Relaxed structures: Pnma AlO2H(100) on P63/m Si3N4(11-20)

3 cells of AlO2H(100) on 1 of Si3N4(11-20), with [010] along [0001]; the film is strained by +2.4% and +0.6% in the plane and −0.6% along its normal. The learned potential PET-MAD placed the film on the substrate, for up to three pairs of terminations. DFT then relaxed up to 6 Å on each side of the interface, with the rest of the substrate held and the rest of the film rigid, and the same atoms of each slab alone.

The interface (24 Al, 24 H, 40 N, 48 O and 30 Si atoms), relaxed in r2SCAN+rVV10:
166
Lattice="2.9027 0 0 0 13.1585 0 0 0 53.76" pbc="T T F"
N 2.175 8.691 7.397
Si 0.724 8.297 7.976
N 0.724 6.361 8.261
N 0.724 2.195 8.7
Si 2.176 5.62 8.677
Si 2.176 2.518 9.373
N 2.175 4.356 9.736
N 0.725 8.643 9.82
Si 0.727 10.052 10.672
N 2.178 10.934 10.872
N 2.176 2.006 11.13
Si 0.727 7.56 11.114
N 2.179 6.654 11.24
Si 2.177 4.881 11.341
Si 0.725 1.583 11.925
N 0.725 4.542 12.186
Si 2.176 12.086 12.219
N 0.724 12.981 12.151
N 0.727 8.869 12.404
Si 2.178 9.284 13.364
N 0.726 2.193 13.558
N 2.177 10.965 13.558
Si 0.726 3.907 13.773
N 2.177 4.407 14.58
Si 0.726 1.149 14.935
N 2.177 8.551 14.928
N 2.177 0.201 14.964
Si 2.177 11.636 15.15
Si 0.726 8.101 15.764
Si 2.177 5.43 15.98
N 0.726 6.378 15.951
N 0.726 11.187 15.986
N 0.726 2.172 16.334
Si 2.177 2.672 17.141
N 2.177 4.386 17.357
N 0.726 8.772 17.357
Si 0.726 10.487 17.572
N 2.177 10.986 18.379
N 2.177 1.972 18.727
Si 0.726 7.729 18.734
N 2.177 6.78 18.763
Si 2.177 5.057 18.949
Si 0.726 1.522 19.563
N 0.726 12.958 19.749
N 0.726 4.608 19.785
Si 2.177 12.009 19.778
N 0.726 8.752 20.133
Si 2.177 9.251 20.94
N 0.726 2.16 21.134
N 2.177 10.964 21.135
Si 0.726 3.867 21.376
N 2.177 4.198 22.321
Si 0.726 1.089 22.494
N 2.177 8.654 22.548
N 2.177 0.181 22.568
Si 2.177 11.592 22.762
Si 0.726 8.349 23.416
N 0.726 6.565 23.556
N 0.726 11.154 23.552
N 0.726 2.278 23.807
Si 2.177 3.196 23.836
Si 2.177 5.966 24.195
N 2.177 4.429 25.004
N 0.726 8.895 25.025
Si 0.726 10.702 25.297
N 2.177 6.717 25.931
N 2.177 11.111 25.978
Si 0.726 7.755 26.246
Si 2.177 5.048 26.597
H 2.178 11.604 27.418
N 0.726 4.947 27.496
O 0.726 8.024 27.801
H 0.726 5.724 28.173
O 2.178 2.843 28.438
O 2.178 12.015 28.365
H 2.178 1.889 28.668
Al 0.727 3.743 29.321
Al 0.727 12.639 29.328
Al 0.727 8.455 29.49
O 2.178 4.875 29.803
O 2.178 0.59 29.897
O 2.178 9.337 29.873
O 0.727 7.095 30.641
O 0.727 2.756 30.845
O 0.727 11.516 30.788
Al 2.178 6.015 31.205
Al 2.178 1.704 31.315
Al 2.178 10.531 31.296
H 0.727 4.075 31.799
H 0.727 8.45 31.937
H 0.727 12.853 31.859
O 0.727 5.029 32.119
O 0.727 0.625 32.183
O 0.727 9.404 32.153
O 2.178 2.371 33.134
O 2.178 6.757 33.134
O 2.178 11.143 33.134
H 2.18 3.306 33.473
H 2.18 7.692 33.473
H 2.18 12.078 33.473
Al 0.726 1.289 33.98
Al 0.726 5.675 33.98
Al 0.726 10.061 33.98
O 2.178 0.232 34.495
O 2.178 4.618 34.495
O 2.178 9.005 34.495
O 0.725 2.426 35.446
O 0.725 6.813 35.446
O 0.725 11.199 35.446
Al 2.176 3.483 35.964
Al 2.176 7.869 35.964
Al 2.176 12.255 35.964
H 0.726 1.117 36.468
H 0.726 5.504 36.468
H 0.726 9.89 36.468
O 0.725 0.184 36.809
O 0.725 4.57 36.809
O 0.725 8.956 36.809
O 2.175 2.843 37.798
O 2.175 7.229 37.798
O 2.175 11.615 37.798
H 2.175 1.909 38.136
H 2.175 6.295 38.136
H 2.175 10.681 38.136
Al 0.723 3.925 38.643
Al 0.723 8.312 38.643
Al 0.723 12.698 38.643
O 2.174 0.595 39.158
O 2.174 4.981 39.158
O 2.174 9.367 39.158
O 0.722 2.788 40.108
O 0.722 7.174 40.108
O 0.722 11.56 40.108
Al 2.173 1.731 40.625
Al 2.173 6.117 40.625
Al 2.173 10.503 40.625
H 0.721 4.098 41.132
H 0.721 8.484 41.132
H 0.721 12.87 41.132
O 0.722 0.646 41.471
O 0.722 5.032 41.471
O 0.722 9.418 41.471
O 2.174 2.374 42.462
O 2.174 6.76 42.462
O 2.174 11.146 42.462
H 2.173 3.32 42.763
H 2.173 7.707 42.763
H 2.173 12.093 42.763
Al 0.722 1.301 43.327
Al 0.722 5.687 43.327
Al 0.722 10.073 43.327
O 2.174 0.241 43.799
O 2.174 4.627 43.799
O 2.174 9.013 43.799
O 0.722 2.397 44.795
O 0.722 6.783 44.795
O 0.722 11.169 44.795
Al 2.174 3.511 45.211
Al 2.174 7.897 45.211
Al 2.174 12.283 45.211
O 0.723 4.232 46.233
O 0.723 8.619 46.233
O 0.723 13.005 46.233
H 0.725 0.799 46.38
H 0.725 5.185 46.38
H 0.725 9.571 46.38

The strained slab of Pnma AlO2H(100) alone (24 Al, 24 H and 48 O atoms), relaxed in r2SCAN+rVV10:
96
Lattice="2.9027 0 0 0 13.1585 0 0 0 32" pbc="T T F"
H 2.178 2.203 6.908
H 2.177 6.59 6.907
H 2.177 10.976 6.907
O 2.178 3.155 7.06
O 2.177 7.541 7.06
O 2.177 11.927 7.06
Al 0.726 3.876 8.075
Al 0.726 8.262 8.075
Al 0.726 12.648 8.075
O 2.177 0.601 8.5
O 2.177 4.987 8.5
O 2.177 9.374 8.5
O 0.726 2.76 9.49
O 0.726 7.146 9.49
O 0.725 11.532 9.49
Al 2.177 1.702 9.963
Al 2.177 6.088 9.963
Al 2.177 10.475 9.963
H 0.726 4.068 10.537
H 0.725 8.454 10.537
H 0.726 12.841 10.537
O 0.726 0.631 10.829
O 0.726 5.017 10.829
O 0.725 9.403 10.829
O 2.177 2.358 11.82
O 2.177 6.744 11.82
O 2.177 11.13 11.82
H 2.18 3.292 12.158
H 2.18 7.679 12.158
H 2.18 12.065 12.158
Al 0.726 1.276 12.665
Al 0.726 5.662 12.665
Al 0.726 10.048 12.665
O 2.177 0.219 13.18
O 2.177 4.605 13.18
O 2.177 8.991 13.18
O 0.724 2.413 14.131
O 0.724 6.799 14.131
O 0.724 11.185 14.131
Al 2.176 3.469 14.649
Al 2.176 7.856 14.649
Al 2.176 12.242 14.649
H 0.726 1.104 15.153
H 0.726 5.49 15.153
H 0.726 9.876 15.153
O 0.724 0.17 15.494
O 0.724 4.557 15.494
O 0.724 8.943 15.494
O 2.175 2.83 16.483
O 2.175 7.216 16.483
O 2.175 11.602 16.483
H 2.174 1.895 16.822
H 2.174 6.282 16.822
H 2.174 10.668 16.822
Al 0.723 3.912 17.328
Al 0.723 8.298 17.328
Al 0.723 12.684 17.328
O 2.174 0.581 17.843
O 2.174 4.968 17.843
O 2.174 9.354 17.843
O 0.721 2.774 18.793
O 0.721 7.161 18.793
O 0.721 11.547 18.793
Al 2.173 1.718 19.31
Al 2.173 6.104 19.31
Al 2.173 10.49 19.31
H 0.72 4.085 19.817
H 0.72 8.471 19.817
H 0.72 12.857 19.817
O 0.721 0.632 20.156
O 0.721 5.019 20.156
O 0.721 9.405 20.156
O 2.173 2.36 21.148
O 2.173 6.747 21.148
O 2.173 11.133 21.148
H 2.173 3.307 21.448
H 2.173 7.693 21.448
H 2.173 12.079 21.448
Al 0.722 1.287 22.012
Al 0.722 5.673 22.012
Al 0.722 10.06 22.012
O 2.173 0.227 22.484
O 2.173 4.614 22.484
O 2.173 9 22.484
O 0.721 2.383 23.48
O 0.721 6.769 23.48
O 0.721 11.156 23.48
Al 2.174 3.498 23.896
Al 2.174 7.884 23.896
Al 2.174 12.27 23.896
O 0.722 4.219 24.918
O 0.722 8.605 24.918
O 0.722 12.991 24.918
H 0.724 0.786 25.065
H 0.724 5.172 25.065
H 0.724 9.558 25.065

The interface (24 Al, 24 H, 40 N, 48 O and 30 Si atoms), relaxed in r2SCAN+rVV10:
166
Lattice="2.9027 0 0 0 13.1585 0 0 0 53.76" pbc="T T F"
N 2.174 0.31 7.187
Si 0.723 1.399 7.18
Si 2.177 12.026 8.006
N 0.725 11.304 8.391
N 0.723 2.19 8.686
Si 2.175 2.754 9.521
N 2.178 4.4 9.74
N 0.726 8.762 9.7
Si 0.726 10.371 10.014
N 2.176 11.067 10.691
Si 0.725 7.73 11.049
N 2.176 1.888 11.05
N 2.176 6.799 11.161
Si 2.176 5.08 11.288
Si 0.725 1.514 11.907
N 0.725 12.953 12.132
N 0.725 4.628 12.158
Si 2.177 12.023 12.151
N 0.725 8.768 12.495
Si 2.177 9.241 13.285
N 0.726 2.193 13.502
N 2.177 10.965 13.502
Si 0.726 3.907 13.717
N 2.177 4.407 14.525
N 2.177 0.201 14.908
Si 0.726 1.149 14.879
N 2.177 8.551 14.873
Si 2.177 11.636 15.095
Si 0.726 8.101 15.709
Si 2.177 5.43 15.924
N 0.726 6.378 15.895
N 0.726 11.187 15.931
N 0.726 2.172 16.279
Si 2.177 2.672 17.086
N 2.177 4.386 17.301
N 0.726 8.772 17.301
Si 0.726 10.487 17.516
N 2.177 10.986 18.323
N 2.177 1.972 18.671
N 2.177 6.78 18.707
Si 0.726 7.729 18.678
Si 2.177 5.057 18.893
Si 0.726 1.522 19.507
N 0.726 4.608 19.729
Si 2.177 12.009 19.722
N 0.726 12.958 19.693
N 0.726 8.752 20.077
Si 2.177 9.251 20.884
N 0.724 2.203 21.088
N 2.178 10.97 21.103
Si 0.724 3.927 21.314
N 2.175 4.398 22.127
Si 0.72 1.15 22.433
N 2.172 0.21 22.486
N 2.178 8.577 22.49
Si 2.178 11.654 22.677
Si 0.727 8.097 23.355
N 0.725 6.378 23.47
Si 2.176 5.445 23.555
N 0.728 11.265 23.553
N 0.714 2.165 23.842
Si 2.164 2.827 24.516
N 2.173 4.432 24.93
N 0.733 8.734 24.947
Si 0.736 10.375 25.025
N 2.189 10.982 25.9
N 2.156 1.918 26.138
Si 0.707 1.55 26.846
Si 2.21 12.044 27.129
H 2.266 7.164 27.3
N 0.756 13.017 27.414
O 2.263 7.407 28.247
O 0.59 2.265 28.44
O 2.231 11.371 28.7
H 0.092 1.598 29
Al 0.812 7.893 29.244
H 2.258 9.969 29.217
Al 0.817 3.73 29.519
Al 0.816 12.422 29.477
O 2.268 4.663 29.947
O 2.265 9.156 29.871
O 2.293 0.366 29.985
O 0.815 6.917 30.787
O 0.819 2.569 30.96
O 0.816 11.302 30.952
Al 2.266 1.494 31.44
Al 2.267 5.864 31.375
Al 2.267 10.278 31.457
H 0.816 8.236 31.906
H 0.817 3.872 31.952
H 0.815 12.641 31.96
O 0.817 9.167 32.246
O 0.82 0.421 32.286
O 0.816 4.829 32.253
O 2.27 2.139 33.267
O 2.27 6.525 33.267
O 2.27 10.911 33.267
H 2.273 3.074 33.605
H 2.273 7.46 33.605
H 2.273 11.846 33.605
Al 0.819 1.057 34.112
Al 0.819 5.443 34.112
Al 0.819 9.829 34.112
O 2.27 0 34.628
O 2.27 4.386 34.628
O 2.27 8.772 34.628
O 0.817 2.194 35.578
O 0.817 6.58 35.578
O 0.817 10.967 35.578
Al 2.268 3.251 36.096
Al 2.268 7.637 36.096
Al 2.268 12.023 36.096
H 0.819 0.885 36.6
H 0.819 5.271 36.6
H 0.819 9.658 36.6
O 0.817 4.338 36.942
O 0.817 8.724 36.942
O 0.817 13.11 36.942
O 2.268 2.611 37.93
O 2.268 6.997 37.93
O 2.268 11.383 37.93
H 2.267 1.677 38.269
H 2.267 6.063 38.269
H 2.267 10.449 38.269
Al 0.816 3.693 38.775
Al 0.816 8.079 38.775
Al 0.816 12.466 38.775
O 2.267 0.363 39.291
O 2.267 4.749 39.291
O 2.267 9.135 39.291
O 0.814 2.556 40.241
O 0.814 6.942 40.241
O 0.814 11.328 40.241
Al 2.266 1.499 40.757
Al 2.266 5.885 40.757
Al 2.266 10.271 40.757
H 0.813 3.866 41.264
H 0.813 8.252 41.264
H 0.813 12.638 41.264
O 0.814 0.414 41.603
O 0.814 4.8 41.603
O 0.814 9.186 41.603
O 2.266 2.142 42.595
O 2.266 6.528 42.595
O 2.266 10.914 42.595
H 2.265 3.088 42.895
H 2.265 7.474 42.895
H 2.265 11.86 42.895
Al 0.815 1.069 43.459
Al 0.815 5.455 43.459
Al 0.815 9.841 43.459
O 2.266 0.008 43.931
O 2.266 4.395 43.931
O 2.266 8.781 43.931
O 0.814 2.164 44.928
O 0.814 6.551 44.928
O 0.814 10.937 44.928
Al 2.266 3.279 45.344
Al 2.266 7.665 45.344
Al 2.266 12.051 45.344
O 0.815 4 46.366
O 0.815 8.386 46.366
O 0.815 12.773 46.366
H 0.817 0.567 46.512
H 0.817 4.953 46.512
H 0.817 9.339 46.512
